Relaxed point defects in Ba2AlPaO6 (Fm-3m)

Each is one defect in a periodic cell, named by the atoms that it adds and removes. Nearby atoms may have rearranged, and its site needn't be the most stable one. Unless it was free, the lattice is the bulk crystal's, which may come from another functional.

N in place of one O atom (Al6Ba12NO35Pa6, charge +1), loosely relaxed in r2SCAN:
60
Lattice="8.2745 4.1372 -4.1372 4.1372 -8.2745 -4.1372 -4.1372 -4.1372 -8.2745" pbc="T T T"
Ba 6.183 -6.225 -14.433
O 0.666 -10.814 -12.406
Al 4.146 -8.264 -12.399
O 6.083 -8.262 -12.39
O 2.177 -8.245 -12.407
O 4.135 -6.332 -12.412
O 8.265 -6.095 -12.405
Pa 4.122 -4.167 -12.413
O 6.299 -4.153 -12.418
Al 8.242 -4.132 -12.402
O 4.141 -1.984 -12.422
O -0.015 -4.125 -10.461
O 8.259 -4.11 -10.463
O 4.125 -8.269 -10.433
O 4.042 -0.081 -10.433
O -0.006 -8.308 -10.262
Ba 2.039 -6.178 -10.309
Ba 6.199 -6.208 -10.343
Ba 2.043 -2.091 -10.326
Ba 6.175 -2.067 -10.32
Ba 2.12 -10.311 -10.199
O 4.103 -4.135 -10.232
Pa 4.129 -8.27 -8.259
O 1.923 -8.223 -8.274
O -0.115 -6.269 -8.292
O 8.305 -6.294 -8.307
O 4.125 -6.078 -8.268
Pa -0.082 -4.059 -8.272
O 2.115 -4.136 -8.262
Al 4.12 -4.138 -8.286
O 6.09 -4.105 -8.307
Pa 8.277 -4.11 -8.294
O 10.48 -4.032 -8.286
N -2.372 -3.629 -8.276
O 0.04 -1.926 -8.275
O 8.264 -1.949 -8.288
Pa 4.115 -0.017 -8.269
O 6.306 -0.006 -8.266
Al 8.27 -0.019 -8.269
O 4.103 -2.207 -8.242
Ba 2.003 -6.185 -6.286
Ba 6.261 -6.16 -6.337
O 4.144 -4.185 -6.281
O 8.287 -0.025 -6.321
Ba 2.07 -2.084 -6.186
Ba 6.195 -2.061 -6.218
Ba 6.177 2.041 -6.226
O 4.046 -8.339 -6.116
O -0.003 -4.13 -6.091
O 8.275 -4.123 -6.11
O 4.123 -0.022 -6.087
O 2.042 -4.244 -4.136
Pa 4.201 -4.172 -4.135
O 0.045 -2.206 -4.121
O 4.131 -2.016 -4.128
O 2.183 0.004 -4.13
Al 4.135 -0.005 -4.147
O 6.081 -0.021 -4.145
Al 8.172 3.981 -4.144
Ba 2.057 -2.094 -2.109

N in place of one O atom (Al6Ba12NO35Pa6, charge +3), loosely relaxed in r2SCAN:
60
Lattice="8.2745 4.1372 -4.1372 4.1372 -8.2745 -4.1372 -4.1372 -4.1372 -8.2745" pbc="T T T"
Ba 6.183 -6.199 -14.425
Al 4.153 -8.255 -12.401
O 6.09 -8.302 -12.378
O 2.197 -8.22 -12.42
O 4.17 -6.339 -12.398
O 8.29 -6.092 -12.398
Pa 4.129 -4.186 -12.388
O 6.319 -4.139 -12.423
Al 8.264 -4.146 -12.399
O 4.133 -1.995 -12.388
Al 3.873 -0.273 -12.15
O 8.281 -4.097 -10.472
O 4.128 -8.284 -10.415
Ba 6.221 -6.193 -10.355
O -0.054 -4.116 -10.421
O 4.115 -0.031 -10.418
O 0.047 -8.301 -10.252
Ba 2.075 -6.194 -10.324
Ba 2.019 -2.13 -10.27
Ba 6.194 -2.127 -10.276
Ba 2.106 -10.284 -10.218
O 4.11 -4.141 -10.215
N -2.964 -3.546 -8.813
Pa 4.206 -8.232 -8.271
O 8.328 -6.282 -8.295
O -0.07 -6.248 -8.29
O 4.144 -6.089 -8.259
Pa -0.046 -4.101 -8.295
O 2.1 -4.133 -8.264
Al 4.133 -4.116 -8.283
O 6.096 -4.076 -8.326
Pa 8.282 -4.095 -8.307
O 10.471 -4.057 -8.349
O 4.11 -2.186 -8.257
O -0.052 -1.974 -8.28
O 8.283 -1.931 -8.309
O 6.319 0.019 -8.264
Al 8.268 -0.004 -8.253
O 2.018 -8.245 -8.217
Pa 4.126 -0.013 -8.226
Ba 6.339 -6.008 -6.392
Ba 2.029 -6.148 -6.252
O 4.144 -4.141 -6.312
O 8.289 -0.012 -6.31
Ba 2.077 -2.073 -6.195
Ba 6.22 -2.049 -6.21
Ba 6.178 2.021 -6.212
O -0.065 -4.105 -6.147
O 8.326 -4.106 -6.121
O 4.166 0.002 -6.065
O 4.569 -8.12 -5.883
O 4.587 -6.47 -4.267
O 2.017 -4.185 -4.152
Pa 4.208 -4.113 -4.17
O 2.192 0.027 -4.168
O 0.043 -2.143 -4.088
O 4.128 -1.974 -4.116
Al 4.154 0.002 -4.144
O 6.09 -0.017 -4.102
Ba 2.104 -2.177 -2.12

N in place of one O atom (Al6Ba12NO35Pa6, atomic moments summing to 0.7 μB), relaxed in r2SCAN:
60
Lattice="8.2745 4.1372 -4.1372 4.1372 -8.2745 -4.1372 -4.1372 -4.1372 -8.2745" pbc="T T T"
Ba 6.203 -6.208 -14.475
O 2.188 -8.282 -12.405
Al 4.136 -8.279 -12.41
O 6.081 -8.291 -12.398
O 4.139 -6.321 -12.412
O 8.273 -6.092 -12.406
Pa 4.148 -4.134 -12.416
O 6.321 -4.14 -12.413
O 4.149 -1.947 -12.416
O 4.136 -8.283 -10.456
O 0.048 -4.142 -10.471
O 8.276 -4.13 -10.457
Ba 2.08 -6.208 -10.358
O 4.069 -0.002 -10.426
Ba 2.072 -10.359 -10.32
Ba 6.205 -6.206 -10.344
Ba 2.073 -2.067 -10.35
Ba 6.21 -2.056 -10.324
O -0.003 -8.275 -10.233
O 4.144 -4.132 -10.238
Al -0.004 -8.274 -8.277
O 1.942 -8.259 -8.294
Pa 4.13 -8.273 -8.278
O -0.03 -6.309 -8.28
O 8.273 -6.319 -8.281
O 4.149 -6.093 -8.284
N -2.213 -4.137 -8.279
Pa 0.05 -4.14 -8.275
O 2.217 -4.143 -8.271
Al 4.15 -4.139 -8.275
O 6.094 -4.136 -8.278
Pa 8.269 -4.138 -8.275
O 10.442 -4.143 -8.271
Al 12.365 -4.139 -8.275
O 4.142 -2.185 -8.266
O -0.023 -1.972 -8.271
O 8.28 -1.957 -8.267
Pa 4.129 -0.004 -8.267
O 6.318 -0.003 -8.278
O 4.152 -4.147 -6.314
O 8.282 0.003 -6.322
Ba 2.071 -6.21 -6.199
Ba 6.211 -6.222 -6.225
Ba 2.078 -2.069 -6.191
Ba 6.209 -2.067 -6.205
Ba 6.202 2.065 -6.212
O 4.062 -8.274 -6.121
O 0.039 -4.138 -6.08
O 8.272 -4.146 -6.091
O 4.134 -0.001 -6.088
O 6.109 0.007 -4.156
O 4.143 -6.331 -4.132
Al 0.007 -4.138 -4.139
O 1.971 -4.138 -4.128
Pa 4.151 -4.145 -4.137
O -0.001 -2.183 -4.137
O 4.15 -1.961 -4.143
O 2.184 -0.008 -4.125
Al 4.147 -0.002 -4.135
Ba 2.076 -2.062 -2.093

N in place of one O atom (Al6Ba12NO35Pa6, charge +2, atomic moments summing to 0.7 μB), loosely relaxed in r2SCAN:
60
Lattice="8.2745 4.1372 -4.1372 4.1372 -8.2745 -4.1372 -4.1372 -4.1372 -8.2745" pbc="T T T"
Ba 6.167 -6.214 -14.429
O 0.64 -10.798 -12.408
Al 4.147 -8.264 -12.401
O 6.088 -8.271 -12.403
O 2.175 -8.245 -12.403
O 4.144 -6.34 -12.411
O 8.27 -6.09 -12.421
Pa 4.116 -4.18 -12.41
O 6.302 -4.139 -12.424
Al 8.243 -4.133 -12.401
O 4.119 -2.006 -12.42
O 8.258 -4.107 -10.47
O 4.057 -0.074 -10.472
O 4.138 -8.267 -10.424
Ba 6.207 -6.213 -10.355
O -0.047 -4.113 -10.416
O 0 -8.299 -10.266
Ba 2.069 -6.196 -10.319
Ba 2.044 -2.08 -10.329
Ba 6.173 -2.101 -10.314
Ba 2.145 -10.251 -10.166
O 4.111 -4.143 -10.23
O 1.939 -8.224 -8.269
O 8.304 -6.292 -8.297
O -0.096 -6.247 -8.29
O 4.136 -6.078 -8.25
Pa -0.011 -4.068 -8.274
O 2.146 -4.136 -8.256
Al 4.125 -4.133 -8.287
O 6.082 -4.106 -8.302
Pa 8.263 -4.103 -8.299
O 10.441 -4.027 -8.289
N -2.551 -3.567 -8.278
O 0.023 -1.942 -8.272
O 8.257 -1.937 -8.306
Pa 4.12 -0.008 -8.283
O 6.307 0.011 -8.285
Al 8.265 -0.01 -8.265
Pa 4.151 -8.258 -8.243
O 4.116 -2.197 -8.249
Ba 6.293 -6.107 -6.366
Ba 2.013 -6.194 -6.268
O 4.152 -4.178 -6.272
O 8.278 -0.023 -6.323
Ba 2.08 -2.048 -6.184
Ba 6.201 -2.047 -6.22
Ba 6.166 2.032 -6.228
O 4.074 -8.334 -6.077
O -0.039 -4.116 -6.13
O 8.271 -4.121 -6.114
O 4.128 -0.013 -6.096
Al 4.136 0.003 -4.153
O 2.026 -4.221 -4.15
Pa 4.192 -4.129 -4.134
O 0.045 -2.193 -4.125
O 4.124 -1.986 -4.118
O 2.192 0.019 -4.116
O 6.071 -0.022 -4.119
Al 8.081 3.93 -4.137
Ba 2.056 -2.122 -2.112
